Relaxed structures from a DFT study of Ge on Si's site next to a vacancy of N in Si3N4 (P63/m)

They can include metastable forms and reference structures, such as a clean host or a free molecule. Learned potentials proposed many of the starting structures, and made any amorphous part.

A periodic cell (1 Ge, 95 N and 71 Si atoms, charge -1), relaxed in HSE06:
167
Lattice="0 -13.173 0 11.4082 -6.5865 0 -3.8027 6.5865 11.6245" pbc="T T T"
N 8.618 -15.396 0.718
Si 5.397 -14.693 0.722
Si 10.004 -14.344 0.73
N 5.228 -12.959 0.722
N 1.38 -11.19 0.717
N 8.956 -11.152 0.725
Si -0.209 -10.495 0.727
Si 7.367 -10.405 0.71
N -0.007 -8.779 0.735
N 7.569 -8.67 0.691
N 4.834 -8.639 0.713
Si 1.588 -8.104 0.73
Si 9.199 -8.094 0.716
N 1.403 -6.38 0.735
N 9.057 -6.374 0.733
Si 3.601 -3.911 0.74
N 1.022 -2.173 0.722
N 3.801 -2.186 0.724
Si 2.424 -1.146 0.709
Si 6.226 -7.495 0.789
N 5.157 -4.634 0.763
N 2.393 -13.356 2.149
N 10.393 -17.58 2.182
Si 7.813 -15.856 2.18
N 6.233 -15.139 2.177
N 9.965 -13.377 2.172
Si 5.193 -11.995 2.167
Si 2.225 -11.625 2.17
Si 9.793 -11.643 2.169
N 3.819 -10.941 2.161
N 6.58 -10.948 2.167
Si 4.041 -9.212 2.165
N 10.021 -8.566 2.174
N 2.432 -8.546 2.184
Si 1.375 -5.427 2.185
Si 8.986 -5.425 2.184
Si 5.997 -5.05 2.222
N -0.016 -4.395 2.171
N 2.768 -4.396 2.195
N 7.602 -4.391 2.199
Si 0.202 -2.68 2.166
N 6.186 -6.756 2.351
N 8.626 -15.353 3.629
Si 5.392 -14.685 3.624
Si 10.021 -14.324 3.628
N 5.223 -12.953 3.618
N 1.383 -11.182 3.625
N 8.968 -11.205 3.63
Si -0.208 -10.491 3.634
Si 7.389 -10.487 3.632
N -0.002 -8.773 3.632
Si 1.594 -8.104 3.636
Si 9.196 -8.103 3.63
N 1.402 -6.38 3.636
N 9.029 -6.378 3.636
Si 3.582 -3.897 3.644
N 1.01 -2.178 3.612
N 3.795 -2.18 3.613
Si 2.409 -1.146 3.587
N 4.821 -8.765 3.657
N 7.608 -8.778 3.655
Si 6.221 -7.746 3.715
N 5.172 -4.579 3.677
N 2.374 -0.202 5.019
Si 5.185 -12.019 5.082
Si 2.204 -11.652 5.087
N 3.8 -10.985 5.091
N 6.584 -10.993 5.084
Si 4.008 -9.27 5.098
N 2.429 -8.553 5.091
N -1.418 -6.792 5.081
Si 1.377 -5.433 5.09
Si 8.991 -5.431 5.091
Si -1.599 -5.067 5.079
Si 6.011 -5.065 5.113
N -0.007 -4.397 5.071
N 2.778 -4.412 5.093
N 7.607 -4.394 5.094
Si 0.206 -2.681 5.072
Si 7.817 -2.678 5.08
N -1.379 -1.975 5.081
N 6.239 -1.961 5.073
N -1.015 2.179 5.089
N 6.192 -6.791 5.154
N 8.638 -15.362 6.529
N 5.23 -12.969 6.531
N 1.381 -11.158 6.536
N 8.977 -11.211 6.536
Si -0.209 -10.49 6.547
Si 7.392 -10.502 6.54
N -0.002 -8.774 6.54
Si 1.592 -8.11 6.546
Si 9.196 -8.111 6.538
Si -1.38 -7.74 6.534
N 1.409 -6.385 6.542
N 9.022 -6.384 6.541
Si 3.593 -3.912 6.544
N 1.02 -2.197 6.512
N 3.811 -2.203 6.492
Si 5.4 -1.523 6.53
Si 2.421 -1.169 6.456
N 4.817 -8.775 6.556
N 7.603 -8.787 6.551
Si 6.218 -7.752 6.582
N 5.18 -4.617 6.565
N 2.41 -0.164 7.785
Si 5.178 -12.026 7.99
N 3.801 -10.982 8.008
N 6.586 -11.002 7.992
Si 4.012 -9.278 8.009
N 2.43 -8.561 8.001
N -1.405 -6.799 7.99
N 6.18 -6.807 8.029
Si 1.382 -5.432 7.995
Si -1.586 -5.07 7.988
Si 6.016 -5.078 8.012
N 0.001 -4.395 7.982
N 2.784 -4.417 7.99
N 7.614 -4.405 7.995
Si 0.222 -2.668 7.99
Si 7.834 -2.689 7.983
N -1.38 -1.978 7.986
N 6.265 -1.97 7.968
Si -2.405 1.15 7.999
Si 2.204 1.505 7.998
N -1.003 2.17 8.004
Si 7.399 -10.498 9.441
N 0.018 -8.813 9.448
Si -1.361 -7.761 9.438
N -2.422 -4.613 9.439
Si 3.598 -3.893 9.432
N 0.997 -2.17 9.431
N 3.879 -2.222 9.381
Si -2.208 -1.526 9.447
Si 5.431 -1.54 9.428
N 5.251 0.188 9.438
N -2.772 4.399 9.44
N 4.815 -8.809 9.473
N 7.601 -8.782 9.456
Si 1.599 -8.114 9.457
Si 6.203 -7.759 9.477
N 1.414 -6.382 9.452
N 5.174 -4.635 9.454
Ge 2.481 -0.96 9.458
N -2.387 0.202 9.451
N 1.37 1.816 9.515
Si -0.166 2.622 9.475
Si 5.214 -12.037 10.894
N 3.782 -11.093 10.916
N 6.597 -10.998 10.895
Si 3.98 -9.361 10.907
N 2.432 -8.576 10.903
N -1.398 -6.786 10.88
N 6.172 -6.793 10.918
Si 1.39 -5.412 10.897
Si -1.576 -5.052 10.891
Si 5.998 -5.061 10.909
N 0.012 -4.367 10.912
N 2.778 -4.371 10.891
N 7.6 -4.398 10.902
Si 7.827 -2.683 10.894
Si 0.235 -2.633 10.892
N -1.382 -1.971 10.905
N 6.252 -1.967 10.899
Si -2.422 1.154 10.905
N -1.025 2.175 10.917
Si 2.242 1.171 11.018

A periodic cell (1 Ge, 95 N and 71 Si atoms, charge +2, net moment 1 μB), relaxed in HSE06:
167
Lattice="0 -13.173 0 11.4082 -6.5865 0 -3.8027 6.5865 11.6245" pbc="T T T"
N 8.634 -15.353 0.726
Ge 5.37 -14.732 0.725
Si 10.032 -14.327 0.726
Si 1.975 -14.013 0.725
N 5.182 -12.916 0.725
N 1.376 -11.207 0.725
N 8.97 -11.208 0.725
Si -0.218 -10.489 0.726
Si 7.389 -10.498 0.725
N 0.007 -8.778 0.727
N 7.61 -8.785 0.723
N 4.825 -8.736 0.725
Si 1.598 -8.119 0.724
Si 9.195 -8.115 0.726
Si 6.241 -7.74 0.725
N 1.432 -6.379 0.724
N 9.041 -6.391 0.727
N 5.211 -4.66 0.725
Si 3.57 -4.429 0.725
N 0.991 -2.175 0.725
N 10.402 -17.585 2.181
Si 7.856 -15.863 2.19
N 6.271 -15.174 2.246
N 10.012 -13.379 2.18
N 2.336 -13.331 2.197
Si 5.185 -11.996 2.192
Si 9.791 -11.662 2.179
Si 2.221 -11.564 2.202
N 6.588 -10.991 2.181
N 3.813 -10.949 2.186
Si 4.028 -9.233 2.183
N 2.43 -8.557 2.178
N 10.033 -8.557 2.182
N 6.212 -6.795 2.183
Si 1.32 -5.466 2.197
Si 9.013 -5.446 2.18
Si 6.069 -5.082 2.217
N 2.78 -4.463 2.189
N -0.015 -4.397 2.168
N 7.635 -4.401 2.171
Si 0.179 -2.697 2.211
N 3.803 -2.191 3.519
N 8.644 -15.354 3.641
Si 5.406 -14.682 3.649
Si 10.036 -14.323 3.64
N 5.193 -12.963 3.631
N 1.376 -11.174 3.645
N 8.979 -11.205 3.633
Si -0.218 -10.487 3.642
Si 7.395 -10.496 3.637
N 0.003 -8.778 3.636
N 7.611 -8.783 3.634
N 4.826 -8.749 3.636
Si 1.594 -8.117 3.637
Si 9.197 -8.106 3.642
Si 6.235 -7.743 3.643
N 1.4 -6.39 3.639
N 9.026 -6.382 3.635
N 5.19 -4.618 3.63
Si 3.615 -3.912 3.635
N 1.024 -2.192 3.626
Si 2.413 -1.164 3.636
Si 5.183 -12.014 5.092
Si 2.215 -11.647 5.09
N 3.804 -10.974 5.086
N 6.586 -10.997 5.085
Si 4.018 -9.257 5.088
N 2.431 -8.556 5.084
N -1.402 -6.789 5.09
N 6.207 -6.789 5.088
Si 1.383 -5.428 5.087
Si 8.99 -5.43 5.087
Si -1.59 -5.066 5.086
Si 6.022 -5.069 5.097
N 0.004 -4.39 5.076
N 2.791 -4.402 5.07
N 7.608 -4.388 5.082
Si 0.21 -2.677 5.095
Si 7.82 -2.673 5.087
N -1.369 -1.97 5.086
N 6.229 -1.968 5.093
N 2.395 -0.207 5.071
N -1.019 2.181 5.091
N 8.627 -15.346 6.539
N 5.209 -12.965 6.54
N 1.373 -11.206 6.538
N 8.982 -11.205 6.535
Si -0.208 -10.495 6.541
Si 7.396 -10.497 6.537
N 4.824 -8.758 6.538
N 7.61 -8.781 6.539
Si 1.596 -8.101 6.531
Si 9.201 -8.105 6.539
Si -1.379 -7.739 6.54
Si 6.23 -7.741 6.54
N 1.415 -6.376 6.534
N 9.024 -6.378 6.538
N 5.179 -4.614 6.539
Si 3.596 -3.91 6.535
N 1.026 -2.174 6.536
N 3.806 -2.194 6.509
Si 5.397 -1.514 6.543
Si 2.426 -1.153 6.532
N 0.003 -8.778 6.564
Si 5.186 -12.016 7.991
N 3.804 -10.974 7.997
N 6.588 -10.997 7.989
Si 4.018 -9.259 7.987
N 2.425 -8.556 7.981
N -1.406 -6.794 8.002
N 6.202 -6.788 7.99
Si 1.382 -5.426 7.984
Si -1.588 -5.06 7.982
Si 6.015 -5.067 7.99
N 0.003 -4.388 7.988
N 2.784 -4.407 7.985
N 7.609 -4.39 7.996
Si 0.216 -2.671 7.988
Si 7.814 -2.677 7.981
N -1.368 -1.968 7.989
N 6.234 -1.97 7.992
N 2.404 -0.203 7.983
Si -2.42 1.157 7.985
Si 2.219 1.519 7.98
N -1.014 2.186 8.005
Si 7.388 -10.488 9.435
N 4.841 -8.768 9.435
N 7.608 -8.779 9.447
Si 1.604 -8.096 9.426
Si -1.39 -7.75 9.438
Si 6.234 -7.737 9.438
N 1.393 -6.377 9.443
N -2.425 -4.587 9.43
N 5.176 -4.618 9.442
Si 3.593 -3.909 9.436
N 1.024 -2.163 9.438
N 3.808 -2.196 9.433
Si -2.209 -1.531 9.435
Si 5.394 -1.518 9.437
Si 2.432 -1.156 9.431
N -2.403 0.196 9.434
N 5.221 0.204 9.443
N 1.386 1.967 9.446
Si -0.188 2.674 9.44
N -2.78 4.395 9.448
N 0 -8.777 9.555
N 2.467 -8.588 10.829
Si 5.21 -12.033 10.898
N 3.832 -10.987 10.907
N 6.6 -11 10.897
Si 4.054 -9.276 10.886
N 6.209 -6.792 10.898
N -1.467 -6.744 10.877
Si 1.382 -5.41 10.882
Si 5.988 -5.076 10.896
Si -1.581 -4.977 10.872
N 0.01 -4.362 10.888
N 2.785 -4.404 10.891
N 7.59 -4.397 10.905
Si 7.785 -2.697 10.865
Si 0.226 -2.647 10.892
N -1.372 -1.97 10.896
N 6.23 -1.971 10.895
N 2.409 -0.209 10.891
Si -2.483 1.12 10.876
Si 2.266 1.505 10.859
N -1.023 2.123 10.886

The perfect supercell (48 N and 36 Si atoms), relaxed in HSE06:
84
Lattice="3.8027 -6.5865 -5.8122 3.8027 6.5865 -5.8122 7.6055 0 5.8122" pbc="T T T"
N 6.231 -1.97 -9.445
N 9.999 -0.205 -9.445
N 6.586 2.175 -9.445
Si 5.395 -1.521 -7.991
Si 10.028 -1.154 -7.991
Si 7.394 2.675 -7.991
Si 7.817 -2.675 -6.539
N 6.231 -1.97 -6.538
N 9.999 -0.205 -6.538
Si 5.183 1.154 -6.539
Si 9.816 1.521 -6.539
N 6.586 2.175 -6.538
N 5.177 -4.616 -5.086
Si 3.591 -3.912 -5.085
N 3.803 -2.196 -5.084
N 8.625 -2.175 -5.086
N 11.408 -2.196 -5.084
Si 5.395 -1.521 -5.085
Si 13 -1.521 -5.085
Si 10.028 -1.154 -5.085
N 5.212 0.205 -5.086
N 12.818 0.205 -5.086
N 8.98 1.97 -5.086
Si 7.394 2.675 -5.085
N 4.822 4.411 -5.086
N 7.605 4.391 -5.084
Si 6.225 5.432 -5.085
Si 6.013 -5.066 -3.633
N 7.605 -4.391 -3.634
N 10.389 -4.411 -3.632
Si 7.817 -2.675 -3.633
N 6.231 -1.97 -3.632
N 2.393 -0.205 -3.632
N 9.999 -0.205 -3.632
Si 5.183 1.154 -3.633
Si 12.789 1.154 -3.633
Si 9.816 1.521 -3.633
N 3.803 2.196 -3.634
N 6.586 2.175 -3.632
N 11.408 2.196 -3.634
Si 4.014 3.912 -3.633
N 10.034 4.616 -3.632
N 5.177 -4.616 -2.18
Si 11.197 -3.912 -2.179
N 3.803 -2.196 -2.178
N 8.625 -2.175 -2.18
N 11.408 -2.196 -2.178
Si 5.395 -1.521 -2.179
Si 2.422 -1.154 -2.179
Si 10.028 -1.154 -2.179
N 5.212 0.205 -2.18
N 12.818 0.205 -2.18
N 8.98 1.97 -2.18
Si 7.394 2.675 -2.179
N 4.822 4.411 -2.18
N 7.605 4.391 -2.178
Si 9.198 5.066 -2.179
Si 8.986 -5.432 -0.727
N 7.605 -4.391 -0.728
N 10.389 -4.411 -0.726
Si 7.817 -2.675 -0.727
N 6.231 -1.97 -0.726
N 2.393 -0.205 -0.726
N 9.999 -0.205 -0.726
Si 5.183 1.154 -0.727
Si 2.211 1.521 -0.727
Si 9.816 1.521 -0.727
N 3.803 2.196 -0.728
N 6.586 2.175 -0.726
N 11.408 2.196 -0.728
Si 11.62 3.912 -0.727
N 10.034 4.616 -0.726
N 8.625 -2.175 0.726
Si 5.395 -1.521 0.727
Si 10.028 -1.154 0.727
N 5.212 0.205 0.726
N 8.98 1.97 0.726
Si 7.394 2.675 0.727
Si 7.817 -2.675 2.179
Si 5.183 1.154 2.179
Si 9.816 1.521 2.179
N 8.625 -2.175 3.632
N 5.212 0.205 3.632
N 8.98 1.97 3.632

A periodic cell (1 Ge, 95 N and 71 Si atoms, net moment 1 μB), relaxed in HSE06:
167
Lattice="0 -13.173 0 11.4082 -6.5865 0 -3.8027 6.5865 11.6245" pbc="T T T"
N 8.622 -15.345 0.729
Si 5.399 -14.701 0.721
Si 10.015 -14.323 0.728
N 5.179 -12.978 0.724
N 1.38 -11.183 0.739
N 9.049 -10.919 0.724
Si -0.219 -10.486 0.733
Si 7.26 -10.542 0.724
Si 9.22 -8.921 0.709
N -0.004 -8.756 0.742
N 4.827 -8.776 0.729
N 7.543 -8.842 0.722
Si 1.591 -8.108 0.732
Si 6.213 -7.727 0.725
N 1.425 -6.381 0.732
N 5.159 -4.632 0.735
Si 3.593 -3.907 0.731
N 1.04 -2.173 0.721
N 3.806 -2.194 0.728
Si 2.439 -1.14 0.726
N 10.394 -17.563 2.195
Si 7.817 -15.851 2.181
N 6.232 -15.136 2.176
N 2.397 -13.369 2.184
N 9.956 -13.336 2.162
Si 5.144 -12.048 2.185
Si 2.201 -11.641 2.188
Si 9.848 -11.617 2.213
N 6.582 -11.064 2.193
N 3.798 -10.974 2.185
Si 4.011 -9.261 2.185
N 2.431 -8.552 2.184
N 10.044 -8.61 2.17
N 6.216 -6.79 2.174
Si 8.989 -5.459 2.169
Si 1.402 -5.436 2.181
Si 6.019 -5.056 2.181
N 0.026 -4.383 2.176
N 2.782 -4.398 2.185
N 7.596 -4.379 2.226
Si 0.265 -2.67 2.189
N 8.622 -15.331 3.631
Si 5.397 -14.701 3.631
Si 10.016 -14.308 3.629
N 5.193 -12.979 3.635
N 1.374 -11.188 3.644
N 8.986 -11.185 3.638
Si -0.217 -10.482 3.639
Si 7.391 -10.501 3.64
N -0.007 -8.757 3.632
N 4.83 -8.762 3.631
N 7.608 -8.789 3.601
Si 1.591 -8.103 3.636
Si 9.196 -8.092 3.621
Si 6.233 -7.738 3.63
N 1.411 -6.376 3.632
N 5.171 -4.626 3.635
Si 3.595 -3.911 3.638
N 1.027 -2.157 3.641
N 3.804 -2.197 3.635
Si 2.437 -1.141 3.64
N 9.038 -6.383 3.68
Si 5.181 -12.021 5.081
Si 2.211 -11.644 5.094
N 3.806 -10.973 5.081
N 6.587 -10.996 5.083
Si 4.019 -9.259 5.088
N 2.432 -8.553 5.084
N -1.412 -6.777 5.084
N 6.202 -6.794 5.084
Si 1.381 -5.429 5.086
Si 8.999 -5.428 5.105
Si -1.59 -5.054 5.099
Si 6.021 -5.066 5.083
N 0.003 -4.385 5.079
N 2.781 -4.408 5.087
N 7.611 -4.391 5.101
Si 0.208 -2.667 5.09
Si 7.82 -2.675 5.08
N -1.379 -1.976 5.079
N 6.231 -1.98 5.078
N 2.396 -0.198 5.092
N -1.018 2.195 5.098
N 8.629 -15.343 6.532
N 5.224 -12.97 6.514
N 1.376 -11.201 6.548
N 8.978 -11.194 6.541
Si -0.207 -10.492 6.546
Si 7.389 -10.492 6.547
N 0.003 -8.775 6.542
N 4.824 -8.76 6.54
N 7.607 -8.777 6.53
Si 1.597 -8.107 6.54
Si 9.2 -8.105 6.537
Si -1.378 -7.735 6.536
Si 6.225 -7.74 6.54
N 1.405 -6.382 6.532
N 5.176 -4.623 6.533
Si 3.593 -3.913 6.538
N 1.017 -2.172 6.541
N 3.802 -2.197 6.543
Si 5.399 -1.521 6.532
Si 2.424 -1.152 6.543
N 9.028 -6.381 6.557
Si 5.194 -12.033 7.987
N 3.807 -10.986 7.986
N 6.581 -10.982 7.992
Si 4.021 -9.274 7.997
N 2.434 -8.56 7.99
N -1.406 -6.782 7.987
N 6.193 -6.788 7.994
Si 1.369 -5.437 7.984
Si -1.599 -5.056 7.997
Si 6.021 -5.064 7.979
N -0.002 -4.388 7.988
N 2.782 -4.428 7.987
N 7.615 -4.399 8.003
Si 0.21 -2.672 7.994
Si 7.821 -2.683 7.977
N -1.378 -1.975 7.994
N 6.225 -2.027 7.969
N 2.389 -0.212 7.997
Si -2.411 1.15 8.002
Si 2.218 1.517 8
N -1.022 2.185 7.997
N 5.236 0.134 9.338
N 0.003 -8.781 9.447
N 4.817 -8.758 9.45
Si 1.599 -8.116 9.442
Si -1.366 -7.728 9.437
N 1.382 -6.394 9.43
N -2.434 -4.602 9.444
N 5.18 -4.615 9.437
Si 3.583 -3.936 9.435
N 1.023 -2.182 9.45
Si -2.219 -1.529 9.447
Si 5.39 -1.545 9.417
Si 2.431 -1.16 9.447
N 1.361 1.958 9.444
Si -0.209 2.677 9.445
N -2.77 4.422 9.426
Si 7.368 -10.501 9.469
N 7.593 -8.768 9.456
Si 6.208 -7.734 9.45
N 3.795 -2.229 9.468
N -2.382 0.2 9.454
N 3.759 -10.973 10.904
N 6.611 -10.982 10.923
Si 4.016 -9.294 10.901
N 2.435 -8.543 10.896
N -1.408 -6.782 10.896
N 6.154 -6.757 10.917
Si 1.334 -5.465 10.885
Si -1.612 -5.054 10.901
Si 6.049 -5.037 10.861
N 2.776 -4.489 10.884
N -0.011 -4.39 10.896
N 7.638 -4.397 10.901
Si 0.205 -2.676 10.897
N 6.243 -2.067 10.871
N -1.377 -1.971 10.902
N 2.395 -0.209 10.901
Si -2.393 1.141 10.902
Si 2.205 1.53 10.9
N -1.017 2.186 10.901
Si -3.532 3.902 10.874
Ge 5.174 0.924 11.108

A periodic cell (1 Ge, 95 N and 71 Si atoms, charge +1), relaxed in HSE06:
167
Lattice="0 -13.173 0 11.4082 -6.5865 0 -3.8027 6.5865 11.6245" pbc="T T T"
N 8.626 -15.347 0.728
Si 5.397 -14.695 0.722
Si 10.032 -14.333 0.73
N 5.23 -12.963 0.718
N 1.376 -11.206 0.723
N 8.978 -11.218 0.729
Si -0.213 -10.507 0.723
Si 7.408 -10.498 0.732
N 0.002 -8.79 0.721
N 4.82 -8.767 0.728
N 7.603 -8.778 0.66
Si 1.591 -8.111 0.731
Si 9.205 -8.105 0.743
Si 6.217 -7.75 0.739
N 1.415 -6.386 0.728
N 9.004 -6.385 0.73
N 5.175 -4.614 0.729
Si 3.587 -3.908 0.728
N 1.013 -2.175 0.724
N 3.803 -2.193 0.727
Si 2.418 -1.157 0.725
N 10.389 -17.588 2.177
Si 7.817 -15.848 2.18
N 6.23 -15.145 2.172
N 2.396 -13.38 2.177
N 10.006 -13.383 2.181
Si 5.187 -12.015 2.176
Si 2.211 -11.655 2.177
Si 9.818 -11.661 2.186
N 3.804 -10.979 2.172
N 6.588 -10.988 2.174
Si 4.01 -9.265 2.188
N 2.428 -8.56 2.181
N 10.028 -8.561 2.192
N 6.197 -6.795 2.177
Si 1.381 -5.434 2.18
Si 8.985 -5.432 2.182
Si 6.015 -5.065 2.182
N -0.001 -4.394 2.178
N 2.782 -4.408 2.18
N 7.604 -4.392 2.181
Si 0.208 -2.678 2.177
N 8.624 -15.35 3.633
Si 5.395 -14.69 3.621
Si 10.029 -14.332 3.634
N 5.214 -12.965 3.625
N 1.374 -11.207 3.63
N 8.979 -11.208 3.634
Si -0.212 -10.501 3.63
Si 7.397 -10.5 3.634
N 0.001 -8.785 3.632
N 4.822 -8.763 3.633
N 7.606 -8.784 3.618
Si 1.591 -8.108 3.635
Si 9.196 -8.104 3.64
Si 6.225 -7.744 3.634
N 1.415 -6.381 3.635
N 9.012 -6.381 3.635
N 5.174 -4.623 3.631
Si 3.592 -3.911 3.631
N 1.018 -2.176 3.629
N 3.803 -2.195 3.645
Si 2.42 -1.156 3.627
Si 5.183 -12.018 5.081
Si 2.212 -11.651 5.079
N 3.802 -10.978 5.082
N 6.587 -10.999 5.084
Si 4.014 -9.262 5.087
N 2.429 -8.558 5.087
N -1.406 -6.795 5.087
N 6.202 -6.796 5.084
Si 1.384 -5.431 5.085
Si 8.986 -5.433 5.088
Si -1.592 -5.072 5.087
Si 6.016 -5.072 5.08
N 0.001 -4.394 5.089
N 2.784 -4.4 5.09
N 7.603 -4.393 5.09
Si 0.207 -2.679 5.076
Si 7.814 -2.676 5.084
N -1.375 -1.974 5.089
N 6.225 -1.974 5.069
N 2.394 -0.208 5.085
N -1.02 2.175 5.085
N 8.619 -15.348 6.539
N 5.202 -12.971 6.532
N 1.374 -11.2 6.533
N 8.982 -11.206 6.54
Si -0.215 -10.495 6.535
Si 7.393 -10.507 6.54
N 0.001 -8.78 6.54
N 4.824 -8.76 6.537
N 7.608 -8.789 6.54
Si 1.594 -8.109 6.538
Si 9.196 -8.11 6.538
Si -1.384 -7.744 6.538
Si 6.229 -7.746 6.536
N 1.428 -6.377 6.543
N 9.019 -6.386 6.54
N 5.174 -4.632 6.537
Si 3.604 -3.911 6.532
N 1.017 -2.181 6.536
Si 5.402 -1.519 6.519
Si 2.414 -1.164 6.523
N 3.8 -2.191 6.602
N 6.21 -2.032 7.94
Si 5.18 -12.032 7.993
N 3.81 -10.971 7.983
N 6.586 -11.014 7.993
Si 4.021 -9.255 7.99
N 2.428 -8.564 7.992
N -1.405 -6.796 7.992
N 6.202 -6.797 7.991
Si 1.375 -5.437 7.992
Si -1.598 -5.076 7.992
Si 6.037 -5.077 7.974
N 0.001 -4.397 7.997
N 2.786 -4.382 7.999
N 7.617 -4.402 7.996
Si 0.198 -2.692 7.969
Si 7.81 -2.682 7.99
N -1.369 -1.973 7.994
N 2.377 -0.194 7.98
Si -2.411 1.145 7.993
Si 2.219 1.566 7.981
N -1.013 2.172 7.991
Si 7.392 -10.509 9.444
N -0.001 -8.781 9.445
N 4.825 -8.759 9.444
N 7.607 -8.792 9.444
Si 1.593 -8.112 9.443
Si -1.389 -7.746 9.444
Si 6.232 -7.746 9.445
N 1.431 -6.379 9.443
N -2.425 -4.618 9.444
N 5.193 -4.633 9.445
Si 3.611 -4.002 9.444
N 1.024 -2.19 9.444
Ge 5.176 -1.678 9.443
Si -2.213 -1.529 9.446
Si 2.225 -1.012 9.444
N -2.381 0.195 9.446
N 5.146 0.198 9.443
N 1.376 1.966 9.444
Si -0.216 2.678 9.444
N -2.798 4.413 9.444
Si 5.18 -12.032 10.894
N 3.809 -10.971 10.904
N 6.586 -11.014 10.894
Si 4.021 -9.255 10.899
N 2.428 -8.564 10.894
N -1.405 -6.796 10.896
N 6.202 -6.798 10.898
Si 1.376 -5.436 10.894
Si -1.598 -5.075 10.896
Si 6.037 -5.077 10.916
N 0.001 -4.397 10.89
N 2.786 -4.383 10.889
N 7.618 -4.402 10.894
Si 0.198 -2.692 10.92
Si 7.809 -2.682 10.897
N -1.369 -1.972 10.898
N 6.21 -2.032 10.946
N 2.377 -0.194 10.907
Si -2.411 1.145 10.898
Si 2.219 1.566 10.906
N -1.014 2.172 10.897

A periodic cell (1 Ge, 95 N and 71 Si atoms, net moment 1 μB), relaxed in HSE06:
167
Lattice="0 -13.173 0 11.4082 -6.5865 0 -3.8027 6.5865 11.6245" pbc="T T T"
N 5.18 -4.761 0.646
N 8.62 -15.367 0.724
Si 5.402 -14.701 0.724
Si 10.019 -14.333 0.728
N 5.216 -12.975 0.727
N 1.373 -11.208 0.724
N 8.99 -11.22 0.731
Si -0.209 -10.5 0.728
Si 7.406 -10.528 0.741
N -0.008 -8.785 0.734
Si 1.584 -8.111 0.737
Si 9.217 -8.121 0.736
N 1.41 -6.385 0.724
N 8.999 -6.397 0.72
Si 3.612 -3.959 0.695
N 1.037 -2.194 0.729
N 3.825 -2.234 0.715
Si 2.443 -1.179 0.719
N 4.809 -8.775 0.76
N 7.639 -8.82 0.787
Si 6.245 -7.804 0.815
N 10.382 -17.593 2.172
Si 7.814 -15.863 2.179
N 6.23 -15.158 2.178
N 2.407 -13.395 2.164
N 9.994 -13.387 2.181
Si 5.182 -12.029 2.185
Si 2.21 -11.67 2.169
Si 9.827 -11.661 2.183
N 3.8 -10.99 2.189
N 6.59 -11.016 2.19
Si 4 -9.273 2.208
N 2.42 -8.561 2.193
N 10.052 -8.556 2.19
N 6.213 -6.822 2.244
Si 1.39 -5.439 2.178
Si 8.98 -5.443 2.176
Si 6.019 -5.112 2.155
N 0.009 -4.399 2.182
N 2.806 -4.433 2.161
N 7.598 -4.406 2.162
Si 0.224 -2.684 2.185
N 8.621 -15.357 3.63
Si 5.396 -14.701 3.634
Si 10.023 -14.332 3.635
N 5.215 -12.977 3.636
N 1.368 -11.21 3.611
N 8.989 -11.204 3.632
Si -0.216 -10.502 3.623
Si 7.401 -10.509 3.64
N -0.004 -8.786 3.637
Si 1.587 -8.106 3.643
Si 9.204 -8.114 3.641
N 1.41 -6.38 3.637
N 9.014 -6.388 3.631
N 5.182 -4.629 3.608
Si 3.6 -3.92 3.621
N 1.028 -2.188 3.637
N 3.807 -2.205 3.624
Si 2.427 -1.163 3.621
N 4.821 -8.775 3.655
N 7.613 -8.795 3.66
Si 6.229 -7.762 3.683
Si 5.184 -12.021 5.087
Si 2.207 -11.654 5.06
N 3.801 -10.98 5.086
N 6.591 -11.004 5.092
Si 4.008 -9.264 5.103
N 2.427 -8.548 5.095
N -1.417 -6.787 5.083
N 6.197 -6.791 5.112
Si 1.387 -5.426 5.089
Si 8.981 -5.434 5.081
Si -1.586 -5.061 5.088
Si 6.009 -5.066 5.08
N 0.005 -4.389 5.093
N 2.791 -4.407 5.081
N 7.601 -4.392 5.081
Si 0.218 -2.673 5.099
Si 7.815 -2.677 5.087
N -1.368 -1.968 5.093
N 6.231 -1.972 5.089
N 2.392 -0.204 5.056
N -1.031 2.181 5.072
N 8.624 -15.345 6.538
N 5.219 -12.962 6.541
N 8.989 -11.189 6.541
N 1.367 -11.149 6.486
Si -0.226 -10.475 6.517
Si 7.398 -10.496 6.543
N -0.007 -8.761 6.539
N 4.823 -8.754 6.548
Si 1.589 -8.093 6.545
Si 9.2 -8.107 6.545
Si -1.388 -7.725 6.54
N 1.417 -6.364 6.55
N 9.011 -6.381 6.535
N 5.172 -4.611 6.535
Si 3.59 -3.895 6.54
N 1.026 -2.168 6.547
N 3.805 -2.183 6.541
Si 5.396 -1.514 6.543
Si 2.423 -1.139 6.522
N 7.605 -8.779 6.552
Si 6.226 -7.735 6.561
N 2.384 -0.126 7.884
Si 2.207 1.569 7.922
Si 5.177 -12.007 7.987
N 3.806 -10.952 7.984
N 6.589 -10.997 7.995
Si 4.016 -9.244 7.998
N 2.428 -8.544 7.995
N -1.411 -6.771 7.99
N 6.185 -6.784 8.01
Si 1.391 -5.407 8.003
Si 6 -5.055 7.997
Si -1.577 -5.041 7.996
N 0.015 -4.359 8.016
N 2.786 -4.373 8.004
N 7.598 -4.39 7.991
Si 7.819 -2.675 7.991
Si 0.234 -2.632 8.023
N -1.372 -1.963 7.998
N 6.238 -1.964 7.995
Si -2.43 1.156 7.985
N -1.036 2.191 7.969
Si 7.399 -10.496 9.445
N -0.006 -8.762 9.438
Si 1.591 -8.098 9.445
Si -1.384 -7.725 9.439
N 1.419 -6.371 9.45
N -2.423 -4.611 9.449
N -2.396 0.204 9.439
N 5.214 0.214 9.443
N 1.358 2.021 9.381
Si -0.234 2.701 9.417
N -2.776 4.411 9.442
N 4.823 -8.769 9.456
N 7.604 -8.781 9.451
Si 6.224 -7.741 9.455
N 5.167 -4.588 9.45
Si 3.581 -3.85 9.463
N 0.995 -2.104 9.498
N 3.826 -2.139 9.509
Si -2.209 -1.521 9.452
Si 5.417 -1.512 9.454
Ge 2.433 -0.879 9.597
Si 2.221 1.473 10.77
Si 5.207 -12.027 10.896
N 3.803 -11.018 10.884
N 6.593 -11 10.9
Si 4.008 -9.282 10.898
N 2.428 -8.572 10.895
N -1.402 -6.795 10.902
N 6.191 -6.791 10.903
Si 1.385 -5.425 10.904
Si -1.587 -5.067 10.9
Si 6.011 -5.064 10.894
N 0.002 -4.388 10.909
N 2.782 -4.397 10.91
N 7.606 -4.394 10.894
Si 0.206 -2.667 10.918
Si 7.832 -2.68 10.899
N -1.388 -1.976 10.915
N 6.259 -1.958 10.907
Si -2.426 1.148 10.891
N -1.021 2.168 10.871
